Relaxed structures: amorphous SiO2/HfO2 with an oxide layer of 75% Mo and 25% Ac

Each slab has the added oxide between SiO2 below and HfO2 above. Learned potentials melted, quenched and relaxed it. DFT then relaxed only its middle, for up to 12 steps.

A slab (Ac2Hf24Mo6O117Si24), relaxed in r2SCAN:
173
Lattice="10.5 0 0 0 10.5 0 0 0 31" pbc="T T F"
O 0.204 5.249 5.459
O 2.096 7.242 5.592
O 9.776 2.42 5.713
O 10 7.893 5.814
O 7.37 8.236 5.797
O 7.091 1.838 5.859
O 4.869 7.239 5.928
O 8.949 10.359 5.923
Si 0.604 6.722 6.079
Si 8.625 1.405 6.345
Si 10.411 3.842 6.296
Si 3.409 7.758 6.437
Si 8.78 8.806 6.396
O 4.255 3.054 6.464
O 3.461 9.398 6.461
Si 6.324 7.329 6.65
Si 5.748 2.313 6.747
O 7.015 5.874 6.839
O 1.421 3.504 6.878
O 9.135 4.276 7.208
O 5.224 0.851 7.268
Si 2.862 2.906 7.385
Si 3.783 0.12 7.492
O 2.651 1.291 7.455
O 6.499 3.457 7.619
Si 7.624 4.631 7.663
O 0.657 6.54 7.697
O 3.221 7.095 7.915
O 8.755 1.414 7.988
O 8.639 8.682 8.044
O 6.136 8.044 8.113
Si 1.826 6.92 8.738
O 3.176 3.6 8.844
Si 7.291 8.768 9.003
O 3.758 9.966 8.953
O 7.843 4.937 9.226
O 7.026 10.352 9.251
Si 8.135 1.072 9.461
O 1.744 8.322 9.538
Si 3.583 4.832 9.843
O 4.992 5.685 9.761
O 2.257 5.781 9.796
O 7.528 2.436 10.084
Si 3.155 8.983 10.085
O 7.012 7.796 10.301
O 4.347 8.015 10.541
O 9.247 0.604 10.566
Si 7.734 3.989 10.552
Si 5.583 6.996 10.638
O 3.675 4.029 11.247
O 9.116 4.43 11.22
O 1.104 3.85 11.316
O 2.726 9.635 11.479
O 2.458 1.635 11.574
O 6.625 4.17 11.723
Si 2.453 3.213 11.885
Si 9.599 0.867 12.143
Si 10.251 3.91 12.202
O 5.8 6.527 12.176
Si 2.045 0.275 12.335
O 0.457 0.036 12.485
O 9.898 2.377 12.562
Si 6.148 5.141 12.944
O 8.354 0.454 13.088
O 2.498 3.319 13.506
O 10.456 4.8 13.486
O 7.378 8.477 13.539
O 4.704 4.653 13.584
O 2.778 0.253 13.815
O 5.82 0.851 13.829
O 7.104 5.166 14.239
Si 7.436 0.969 14.335
O 2.449 6.078 14.299
O 9.625 7.275 14.466
Mo 3.227 4.573 14.702
Mo 4.262 0.795 14.781
O 7.64 2.476 14.785
Mo 8.353 8.523 14.911
Hf 0.347 5.863 15.117
O 4.012 2.353 15.441
O 7.605 10.373 15.513
O 10.111 9.523 15.604
Hf 7.684 4.162 15.903
O 1.775 4.251 15.879
O 9.587 4.576 16.147
O 4.427 4.846 16.126
O 4.554 10.242 16.092
O 7.44 7.824 16.192
O 0.334 1.56 16.545
O 0.706 6.904 16.803
Mo 0.11 10.367 17.084
Hf 0.693 3.414 17.45
O 6.778 5.307 17.366
O 4.907 7.442 17.366
O 7.373 2.679 17.487
Mo 4.812 5.769 17.708
O 1.617 9.641 17.746
Ac 6.427 9.522 17.9
O 9.207 10.3 18.129
O 2.185 2.621 18.298
Si 0.09 6.659 18.262
O 8.989 6.884 18.266
O 3.161 5.647 18.369
O 9.629 2.842 18.647
O 0.471 5.124 18.719
Mo 7.905 2.352 19.181
O 4.44 10.103 19.197
O 5.444 5.377 19.427
Hf 7.538 6.102 19.407
O 6.752 0.964 19.499
O 0.826 7.525 19.504
O 6.518 7.749 19.673
O 1.073 0.58 19.751
Hf 2.579 9.582 19.759
O 7.435 3.934 19.971
Hf 2.42 2.201 20.228
O 4.386 2.663 20.336
Hf 2.38 5.976 20.32
O 3.431 7.855 20.419
O 1.979 4.074 20.56
O 8.921 1.767 20.718
O 8.955 6.261 20.821
Hf 5.244 0.699 21.121
Ac 10.04 4.067 21.091
O 3.26 0.465 21.152
O 9.095 9.352 21.184
Hf 10.322 0.42 21.33
Hf 5.38 4.139 21.296
Hf 5.231 7.493 21.3
Hf 10.191 7.757 21.367
O 3.959 5.645 21.499
O 1.177 9.265 21.709
O 1.023 2.138 21.832
O 6.492 5.881 21.752
O 1.025 6.114 21.809
O 5.923 9.371 21.758
O 6.291 2.35 21.889
O 5.138 0.597 23.456
O 10.389 0.598 23.455
O 5.138 4.097 23.458
O 10.388 4.096 23.452
O 5.138 7.596 23.454
O 10.387 7.603 23.454
O 2.417 0.601 23.649
O 2.416 7.602 23.646
O 7.667 0.595 23.655
O 2.416 4.1 23.651
O 7.664 4.094 23.651
O 7.666 7.598 23.653
Hf 6.551 2.344 23.941
Hf 1.302 2.35 23.937
Hf 6.552 5.846 23.939
Hf 1.302 5.852 23.935
Hf 6.551 9.347 23.94
Hf 1.299 9.352 23.935
Hf 3.885 0.598 25.041
Hf 9.139 0.596 25.043
Hf 3.888 4.099 25.042
Hf 9.139 4.096 25.038
Hf 3.885 7.6 25.038
Hf 9.138 7.599 25.041
O 5.182 2.347 25.414
O 10.433 2.35 25.411
O 5.184 5.851 25.414
O 10.434 5.851 25.408
O 5.176 9.347 25.408
O 10.43 9.352 25.41
O 7.992 2.347 25.468
O 2.74 2.351 25.466
O 7.994 5.846 25.463
O 2.742 5.852 25.462
O 7.987 9.347 25.473
O 2.735 9.351 25.465

A slab (Ac2Hf24Mo6O117Si24), relaxed in r2SCAN:
173
Lattice="10.5 0 0 0 10.5 0 0 0 31" pbc="T T F"
O 7.592 0.254 5.463
O 5.003 0.852 5.453
O 8.409 8.034 5.468
O 2.281 0.068 5.739
O 10.147 10.115 5.689
O 7.334 5.437 5.84
O 4.732 4.597 5.903
O 6.743 2.852 6.008
Si 8.635 9.6 5.99
Si 6.46 1.243 6.123
O 3.147 2.494 6.206
O 2.041 4.934 6.176
Si 3.574 0.929 6.251
O 9.927 5.965 6.273
Si 8.407 6.592 6.299
Si 6.264 4.363 6.458
Si 3.355 4.049 6.591
Si 0.918 10.482 6.637
Si 0.693 5.272 7.044
O 0.814 1.424 7.36
O 8.428 9.501 7.6
O 3.861 0.274 7.727
O 6.341 0.931 7.716
O 0.218 3.897 7.709
O 7.872 6.981 7.791
O 0.94 9.397 7.841
O 5.873 8.886 7.907
O 6.105 4.55 8.09
O 3.555 4.084 8.217
O 1.153 6.205 8.272
Si 7.405 8.448 8.295
Si 5.293 10.36 8.368
Si 0.314 2.493 8.45
O 9.287 2.164 8.843
Si 4.897 4.13 9.13
Si 1.312 9.173 9.406
O 1.255 2.486 9.755
O 4.988 2.678 9.818
O 2.879 8.89 9.768
Si 0.796 6.321 9.858
O 7.553 8.544 9.9
O 5.063 10.319 9.976
O 0.52 7.907 10.06
O 0.693 10.429 10.194
O 4.599 5.251 10.272
O 9.908 5.587 10.268
Si 8.783 2.154 10.402
O 7.213 6.097 10.605
O 8.167 3.644 10.675
Si 4.166 9.17 10.725
O 7.77 1.001 10.78
O 2.025 5.796 10.803
O 5.132 7.866 10.832
O 2.89 1.245 10.991
Si 1.144 1.308 10.99
Si 8.498 5.183 10.954
Si 6.743 7.611 11.018
Si 4.088 2.291 11.098
O 10.083 1.86 11.43
Si 3.419 5.204 11.387
O 3.352 3.609 11.758
O 5.219 1.832 12.213
O 3.689 9.585 12.229
Ac 8.744 9.963 12.208
O 7.314 8.119 12.391
O 1.288 0.518 12.584
O 8.65 5.355 12.587
O 3.82 5.893 12.818
Si 2.72 0.001 13.158
O 6.44 3.77 13.461
O 10.335 8.333 13.544
O 3.49 1.232 13.934
Mo 4.925 2.44 13.942
Mo 8.015 4.443 14.046
O 8.772 2.827 14.301
Si 3.59 5.476 14.376
O 2.334 9.487 14.436
O 7.416 9.885 14.533
O 4.008 3.885 14.617
O 2.028 5.683 14.702
O 9.841 5.332 14.946
Mo 0.587 9.09 14.891
O 10.186 0.146 15.106
O 5.894 1.707 15.104
O 0.96 3.301 15.115
Si 0.815 4.875 15.42
O 7.37 5.332 15.378
O 4.495 6.258 15.463
Hf 10.017 2.164 15.788
O 0.392 8.043 16.24
Mo 7.398 10.073 16.253
O 8.258 1.093 16.742
O 0.818 5.183 17.041
O 9.037 3.315 17.096
O 6.344 7.33 17.115
O 8.318 8.832 17.136
O 5.878 9.914 17.134
O 1.033 1.639 17.208
Ac 8.954 6.177 17.2
Mo 4.973 6.142 17.317
O 5.827 4.727 17.648
O 3.296 5.754 17.907
Hf 8.537 2.051 18.629
Hf 6.684 8.605 18.806
Hf 1.601 5.189 18.933
Mo 1.184 1.583 18.979
O 10.051 0.771 19.139
O 2.289 3.197 19.113
O 5.021 7.306 19.132
O 10.26 3.197 19.245
O 7.916 7.096 19.232
O 7.46 0.176 19.3
O 2.373 0.283 19.367
O 0.035 6.37 19.489
O 7.826 3.202 20.12
O 4.719 3.221 20.255
O 2.505 6.549 20.262
O 6.725 8.634 20.928
O 1.143 1.909 21.048
Hf 4.357 6.731 20.973
O 1.167 4.563 21.134
Hf 2.901 3.186 21.183
Hf 9.992 3.276 21.197
O 6.214 5.605 21.237
Hf 7.854 6.811 21.202
Hf 7.536 0.116 21.328
Hf 6.237 3.424 21.341
Hf 0.644 6.867 21.336
O 1.239 8.732 21.319
Hf 2.601 10.092 21.326
O 6.271 1.44 21.728
O 3.932 8.59 21.712
O 3.569 1.378 21.843
O 9.076 1.455 21.794
O 9.168 5.166 21.763
O 9.305 8.078 21.785
O 3.816 4.941 21.871
O 2.506 3.228 23.409
O 7.755 3.232 23.42
O 2.504 6.732 23.413
O 7.751 6.734 23.425
O 2.502 10.224 23.409
O 7.75 10.227 23.422
O 5.035 3.228 23.61
O 10.282 3.23 23.614
O 5.034 6.728 23.607
O 10.28 6.729 23.613
O 5.031 10.225 23.615
O 10.278 10.225 23.618
Hf 3.922 1.476 23.892
Hf 9.17 1.477 23.903
Hf 3.92 4.977 23.891
Hf 9.168 4.978 23.906
Hf 3.917 8.476 23.894
Hf 9.164 8.478 23.908
Hf 1.26 3.226 24.997
Hf 6.505 3.226 25.003
Hf 1.255 6.726 24.999
Hf 6.499 6.727 25.007
Hf 1.258 10.224 24.998
Hf 6.503 10.225 25.007
O 0.113 1.478 25.426
O 2.553 1.474 25.363
O 5.358 1.478 25.426
O 7.8 1.479 25.375
O 0.112 4.98 25.428
O 2.553 4.973 25.366
O 5.356 4.98 25.423
O 7.8 4.974 25.381
O 0.111 8.474 25.43
O 2.553 8.479 25.373
O 5.356 8.474 25.426
O 7.8 8.482 25.386

A slab (Ac2Hf24Mo6O117Si24), relaxed in r2SCAN:
173
Lattice="10.5 0 0 0 10.5 0 0 0 31" pbc="T T F"
O 1.678 7.81 5.303
O 2.26 10.498 5.536
O 1.025 2.388 5.746
O 1.518 5.007 5.801
O 9.948 6.637 5.769
O 4.038 8.484 5.955
O 7.526 5.428 6.074
Si 1.042 6.544 6.085
Si 2.509 8.99 6.061
Si 2.102 1.363 6.411
O 3.497 2.172 6.401
O 5.216 6.1 6.436
O 5.747 3.474 6.476
Si 0.705 3.779 6.521
O 9.637 4.157 6.494
O 5.687 0.768 6.561
Si 9.001 5.64 6.623
Si 6.244 4.941 6.922
Si 4.978 2.168 7.016
Si 4.938 7.596 6.964
O 6.199 8.6 7.236
O 2.074 9.091 7.614
O 1.365 6.654 7.684
Si 6.011 10.142 7.703
O 1.629 1.094 7.96
O 0.963 3.523 8.123
O 8.922 6.267 8.115
O 4.189 7.248 8.332
O 7.383 0.137 8.37
O 9.574 1.588 8.419
O 6.573 4.87 8.529
Si 1.471 7.997 8.609
O 4.911 2.234 8.659
O 4.709 10.22 8.728
Si 0.591 2.062 8.763
O 10.448 8.305 9.036
Si 8.236 1.189 9.238
Si 9.571 6.998 9.364
O 7.358 2.501 9.632
Si 4.421 1.008 9.678
Si 7.136 4.098 9.886
Si 3.989 7.577 9.939
O 2.382 7.845 9.944
O 2.883 0.969 10.233
O 8.308 7.518 10.229
O 0.507 2.28 10.342
O 0.052 6.032 10.272
O 8.614 4.511 10.405
O 8.706 0.24 10.464
O 4.469 6.278 10.767
O 4.752 8.728 10.783
O 5.281 0.764 11.045
O 6.239 4.548 11.174
Si 9.736 5.146 11.369
O 0.741 10.135 11.423
Si 2.154 0.488 11.641
Si 9.631 10.382 11.722
Si 8.288 7.542 11.831
Si 0.305 2.404 11.944
Si 5.586 5.875 11.883
Si 4.83 9.916 11.914
O 10.495 3.981 12.219
O 6.761 7.078 12.245
O 9.178 6.285 12.406
O 8.905 8.994 12.351
O 3.269 10.131 12.418
O 9.656 1.361 12.489
O 1.734 1.846 12.463
O 5.747 9.595 13.156
O 4.894 5.672 13.305
O 0.606 0.29 14.702
O 3.082 2.867 14.674
Ac 6.569 8.202 14.831
Ac 3.178 5.402 14.911
O 0.658 5.697 15.034
O 8.695 9.538 15.388
O 8.421 6.552 15.475
O 4.573 7.114 15.896
Mo 10.08 10.426 16.002
Mo 9.822 5.781 16.184
Mo 3.014 2.461 16.374
O 2.999 0.723 16.784
O 9.613 1.469 16.812
O 9.392 4.171 16.829
O 1.526 3.363 16.923
O 6.395 9.701 16.888
O 4.287 3.443 16.992
O 0.579 9.406 17.157
Si 4.011 7.334 17.414
O 2.606 6.473 17.512
O 10.432 6.624 17.613
O 3.782 8.911 17.671
Hf 10.461 2.904 18.113
Hf 2.188 9.896 18.261
O 5.04 6.785 18.503
Mo 6.338 10.396 18.46
O 5.045 1.081 18.598
O 1.098 1.229 18.645
O 7.978 7.427 18.722
O 7.93 0.646 18.873
Hf 1.332 6.339 19.178
O 0.522 4.422 19.447
O 1.872 8.3 19.67
O 8.597 4.931 19.81
O 6.08 9.387 19.911
O 9.708 2.351 20.049
O 5.815 4.328 20.074
O 2.86 5.445 20.235
Mo 8.294 6.63 20.183
O 2.876 10.494 20.19
Hf 4.807 6.001 20.288
O 2.853 2.485 20.376
O 10.141 7.063 20.422
O 6.519 1.765 20.639
O 9.799 10.452 20.625
Hf 1.12 1.275 20.682
Hf 4.465 1.283 20.702
Mo 8.305 1.182 20.809
O 6.557 6.819 20.927
Hf 9.918 4.125 21.542
O 4.425 7.752 21.549
O 8.282 8.082 21.734
Hf 2.809 8.918 21.663
Hf 6.367 3.657 21.804
Hf 2.751 3.989 21.762
Hf 6.258 8.66 21.83
Hf 10.201 8.723 21.81
O 8.366 2.584 22.003
O 0.938 2.72 21.984
O 7.806 0.026 22.126
O 4.615 2.61 22.145
O 4.668 10.292 22.125
O 1.053 5.144 22.205
O 4.623 5.093 22.238
O 8.169 5.104 22.231
O 1.215 10.36 22.176
O 1.335 7.798 22.258
O 2.875 9.238 23.847
O 6.372 9.24 23.848
O 9.875 9.243 23.846
O 2.873 3.988 23.858
O 6.375 3.988 23.86
O 9.876 3.989 23.862
O 2.874 1.264 24.042
O 6.374 1.264 24.046
O 9.874 1.269 24.043
O 9.875 6.515 24.042
O 2.875 6.512 24.053
O 6.375 6.512 24.051
Hf 1.123 0.149 24.329
Hf 4.623 0.148 24.328
Hf 8.124 0.151 24.328
Hf 1.124 5.397 24.342
Hf 4.625 5.398 24.343
Hf 8.125 5.397 24.344
Hf 2.874 2.73 25.438
Hf 6.374 2.73 25.44
Hf 9.875 2.731 25.442
Hf 2.875 7.986 25.434
Hf 6.376 7.987 25.434
Hf 9.875 7.985 25.429
O 1.125 4.023 25.814
O 4.623 4.023 25.813
O 8.123 4.023 25.816
O 1.123 9.276 25.8
O 4.622 9.277 25.801
O 8.121 9.276 25.797
O 1.124 1.581 25.86
O 4.623 1.581 25.858
O 8.124 1.581 25.862
O 1.12 6.836 25.864
O 4.625 6.836 25.867
O 8.128 6.837 25.864

A slab (Ac2Hf24Mo6O117Si24), relaxed in r2SCAN:
173
Lattice="10.5 0 0 0 10.5 0 0 0 31" pbc="T T F"
O 5.72 2.302 5.432
O 0.426 2.668 5.367
O 3.056 2.138 5.489
O 8.345 2.953 5.519
O 6.562 4.777 5.997
Si 6.883 3.196 6.127
Si 9.728 3.36 6.227
Si 4.426 1.811 6.28
Si 1.737 2.535 6.322
O 4.343 6.039 6.322
O 10.031 4.957 6.352
O 3.531 8.483 6.4
O 1.696 6.511 6.5
O 4.562 0.267 6.656
Si 3.181 6.99 6.902
Si 5.746 5.693 7.046
O 1.871 3.975 7.091
Si 0.891 5.282 7.192
O 1.403 1.349 7.399
O 6.633 6.939 7.534
Si 4.098 9.515 7.523
O 4.299 2.592 7.703
O 6.863 2.815 7.722
O 9.836 2.84 7.782
O 9.449 0.381 8.256
Si 0.095 1.511 8.354
O 5.412 4.876 8.408
O 5.341 8.984 8.412
Si 5.512 3.273 8.522
O 3.284 7.019 8.536
O 7.892 8.933 8.584
O 0.522 5.616 8.731
Si 6.588 8.017 8.738
O 2.936 9.624 8.674
Si 8.564 10.148 9.36
Si 2.708 8.204 9.508
O 1.132 7.92 9.741
O 0.744 1.674 9.863
O 7.456 0.589 10.086
O 5.487 2.984 10.087
Si 0.398 6.508 10.058
O 6.356 7.297 10.15
O 9.622 9.707 10.485
O 9.461 6.917 10.693
O 3.386 8.001 10.941
O 0.997 5.577 11.208
Si 1.556 1.641 11.281
O 3.114 1.119 11.39
Si 5.993 3.54 11.536
Si 7.243 1.034 11.638
O 6.364 5.098 11.619
Si 6.354 6.738 11.668
O 7.328 2.645 11.825
O 1.679 3.15 11.869
Si 9.826 10.108 12.022
O 5.743 0.579 12.116
O 0.682 0.53 12.184
O 3.248 5.509 12.227
Si 1.824 4.725 12.287
Si 3.532 7.141 12.341
Si 9.193 7.267 12.272
O 7.607 7.457 12.386
O 8.464 0.365 12.489
Si 4.331 1.385 12.475
O 4.817 2.97 12.527
O 5.13 7.21 12.581
O 9.977 8.657 12.771
O 9.556 6.049 13.219
O 2.676 7.861 13.466
O 1.225 4.822 13.786
O 3.894 0.913 13.947
O 9.368 3.662 14.333
Si 10.209 5.05 14.313
Ac 2.029 9.652 14.762
O 0.189 0.907 14.866
O 7.969 1.565 15.041
Mo 9.614 2.123 15.495
Ac 5.716 1.083 15.716
O 10.114 5.906 15.702
O 8.281 8.306 15.844
O 3.673 5.366 15.978
O 3.965 9.904 16.245
O 0.409 3.379 16.271
O 0.448 8.54 16.401
Mo 9.562 7.466 16.571
O 7.335 5.642 16.687
O 6.465 3.064 16.984
O 9.355 1.773 17.294
O 5.783 8.14 17.448
O 3.185 7.676 17.462
Mo 3.587 5.927 17.558
Mo 7.014 4.459 17.858
Mo 4.523 9.175 17.872
O 5.463 0.29 18.127
Hf 0.081 3.165 18.187
O 2.169 5.126 18.265
O 5.248 5.352 18.278
O 9.218 7.097 18.277
O 1.834 2.021 18.434
O 8.817 4.338 18.439
O 2.464 10.008 18.614
Mo 1.817 0.721 19.673
O 10.317 1.807 19.803
O 6.714 4.035 19.801
O 4.508 9.053 19.763
O 7.339 1.515 20.046
O 0.374 4.333 19.972
O 3.73 6.664 19.998
Hf 9.251 5.891 20.093
O 7.263 6.531 20.132
O 0.544 6.894 20.067
O 7.389 9.503 20.139
O 0.35 9.926 20.147
O 3.657 1.08 20.225
Hf 5.672 0.313 20.318
O 3.749 4.129 20.322
Hf 8.963 0.362 20.535
Hf 2.087 5.545 20.499
Hf 5.432 5.54 20.494
O 1.756 1.758 21.452
Hf 7.223 2.977 21.534
Hf 3.634 2.693 21.632
Hf 0.12 3.014 21.589
Hf 7.306 8.086 21.57
Hf 3.801 8.203 21.579
Hf 0.476 8.321 21.562
O 5.499 1.828 21.728
O 9.157 7.157 21.669
O 8.947 4.385 21.753
O 2.131 7.001 21.949
O 5.503 7.065 21.873
O 8.984 1.8 21.973
O 2.187 9.526 21.957
O 5.523 9.614 22.02
O 1.909 4.237 22.086
O 5.674 4.354 22.109
O 9.107 9.579 22.073
O 0.296 3.177 23.7
O 3.799 3.177 23.697
O 7.306 3.175 23.7
O 0.296 8.428 23.689
O 3.797 8.429 23.69
O 7.301 8.424 23.692
O 0.296 0.455 23.883
O 3.8 0.455 23.886
O 7.299 0.452 23.881
O 0.294 5.702 23.892
O 3.796 5.701 23.893
O 7.299 5.701 23.892
Hf 2.044 4.588 24.182
Hf 5.547 4.589 24.184
Hf 9.046 4.584 24.187
Hf 2.046 9.841 24.17
Hf 5.548 9.838 24.173
Hf 9.047 9.835 24.169
Hf 0.296 1.92 25.279
Hf 3.799 1.924 25.279
Hf 7.3 1.917 25.279
Hf 0.295 7.176 25.276
Hf 3.794 7.177 25.276
Hf 7.297 7.174 25.278
O 2.043 8.468 25.642
O 5.543 8.469 25.648
O 9.047 8.467 25.648
O 2.047 0.773 25.698
O 5.551 0.773 25.702
O 9.045 0.768 25.7
O 2.049 3.215 25.654
O 5.546 3.215 25.653
O 9.048 3.212 25.661
O 2.044 6.027 25.706
O 5.546 6.029 25.706
O 9.044 6.025 25.709

A slab (Ac2Hf24Mo6O117Si24), relaxed in r2SCAN:
173
Lattice="10.5 0 0 0 10.5 0 0 0 31" pbc="T T F"
O 8.34 2.939 5.358
O 9.342 5.638 5.598
O 2.795 9.296 5.789
O 4.373 0.968 5.947
O 0.24 7.899 5.922
O 0.444 3.66 5.957
Si 9.357 4.074 6.045
O 2.63 5.498 6.063
O 7.881 7.636 6.319
O 5.598 9.187 6.369
O 5.832 3.13 6.487
Si 9.432 7.019 6.465
Si 4.148 9.952 6.494
O 2.979 3.093 6.563
Si 1.805 4.212 6.688
O 5.072 6.774 6.656
Si 1.552 8.604 6.661
Si 4.413 2.364 6.795
Si 7.42 2.819 6.767
Si 6.339 7.835 6.933
Si 3.541 6.37 7.111
O 8.438 3.956 7.443
O 2.469 7.542 7.526
O 0.802 9.751 7.525
O 7.462 1.465 7.7
O 9.897 6.681 8.006
O 1.189 4.68 8.145
O 3.784 10.035 8.086
O 4.423 2.023 8.383
O 3.766 5.393 8.386
O 6.7 7.83 8.511
Si 0.62 0.262 8.764
O 9.77 1.144 8.751
O 1.883 1.278 8.765
Si 3.447 0.871 8.948
Si 0.252 5.694 9.006
Si 8.202 1.289 9.155
O 5.821 3.961 9.673
Si 4.598 5.074 9.768
O 1.296 6.657 9.773
O 7.72 10.436 9.851
O 9.655 5.227 10.129
Si 6.37 7.613 10.08
O 7.976 2.537 10.192
O 0.751 10.079 10.245
O 5.235 6.481 10.257
O 3.352 0.247 10.488
Si 6.438 2.898 10.74
O 5.813 9.009 10.726
O 5.78 1.385 10.798
O 7.751 7.123 10.777
O 3.664 4.397 10.866
Si 6.555 10.427 10.998
Si 2.089 9.986 11.193
Si 9.006 6.24 11.273
Si 1.298 7.076 11.332
O 1.332 3.346 11.464
O 2.204 8.406 11.512
O 10.213 7.219 11.759
Si 2.467 4.351 11.961
O 1.975 5.898 12.149
O 6.562 3.545 12.208
O 8.507 5.187 12.409
O 7.245 10.441 12.44
Ac 9.918 2.803 12.63
O 1.843 0.162 12.67
Si 7.207 4.606 13.296
O 3.032 4.016 13.461
O 9.84 0.373 13.787
O 0.491 4.195 14.049
O 6.348 5.675 14.024
O 5.445 9.042 14.144
Mo 7.005 9.725 14.205
Mo 0.888 10.251 14.249
O 8.022 3.627 14.343
O 8.111 8.369 14.326
Si 1.96 4.435 14.634
O 0.79 8.552 14.702
O 2.131 6.073 14.944
O 7.19 0.903 14.959
O 1.42 0.784 15.534
O 9.795 2.646 15.946
Si 8.401 3.467 15.952
O 2.205 3.568 15.981
Ac 6.831 6.934 16.07
Mo 1.729 7.287 16.29
O 6.909 9.44 16.305
O 2.589 8.72 16.535
O 8.536 4.945 16.622
O 7.311 2.608 16.77
Mo 7.338 0.67 16.964
Hf 0.911 2.513 17.019
O 0.211 7.077 17.19
O 5.146 4.715 17.394
O 2.803 6.278 17.417
O 8.932 0.467 17.487
O 5.226 7.345 18.095
O 8.021 7.169 18.246
O 6.233 0.642 18.334
O 0.456 3.99 18.253
O 1.347 0.97 18.364
Hf 9.496 5.691 18.357
Mo 4.301 5.798 18.404
O 3.154 5.012 19.632
O 8.191 5.044 19.731
Hf 6.748 7.793 19.735
O 10.431 9.699 19.947
O 7.783 9.491 19.973
Mo 1.017 0.598 20.1
O 7.704 2.245 20.149
O 0.113 5.789 20.079
O 5.501 5.809 20.061
O 10.429 2.226 20.178
O 5.234 2.415 20.19
O 5.277 9.255 20.153
Hf 1.238 4 20.421
Hf 6.43 0.57 20.456
O 2.334 2.237 20.462
Hf 6.654 3.944 20.534
O 2.421 10.269 20.859
O 2.873 7.445 21.157
O 7.911 7.352 21.306
Hf 9.228 5.814 21.622
Hf 3.927 5.861 21.628
Hf 3.942 9.044 21.617
Hf 9.14 9.252 21.569
Hf 9.038 2.216 21.688
Hf 3.899 2.48 21.654
O 2.65 4.25 21.915
O 7.873 0.486 21.958
O 4.967 0.594 22.039
O 7.92 4.04 22.041
O 10.465 4.022 22.039
O 10.469 0.542 22.058
O 5.221 4.09 22.095
O 10.266 7.585 22.147
O 5.202 7.492 22.179
O 4.007 2.301 23.762
O 9.259 2.301 23.752
O 4.009 5.8 23.763
O 9.26 5.801 23.752
O 4.007 9.303 23.763
O 9.258 9.302 23.753
O 1.286 2.298 23.953
O 6.533 2.296 23.957
O 1.287 5.798 23.951
O 6.534 5.796 23.956
O 1.285 9.296 23.954
O 6.533 9.297 23.957
Hf 0.172 0.547 24.237
Hf 5.42 0.547 24.249
Hf 0.172 4.047 24.237
Hf 5.42 4.046 24.249
Hf 0.173 7.546 24.237
Hf 5.422 7.546 24.248
Hf 2.755 2.296 25.345
Hf 8.009 2.296 25.339
Hf 2.755 5.796 25.344
Hf 8.009 5.795 25.338
Hf 2.755 9.296 25.345
Hf 8.009 9.295 25.339
O 9.303 0.549 25.709
O 4.05 0.55 25.722
O 4.05 4.047 25.72
O 9.302 4.049 25.707
O 4.05 7.549 25.719
O 9.302 7.548 25.707
O 1.609 0.547 25.765
O 6.863 0.546 25.77
O 1.608 4.048 25.767
O 6.862 4.046 25.77
O 1.608 7.545 25.767
O 6.862 7.545 25.77
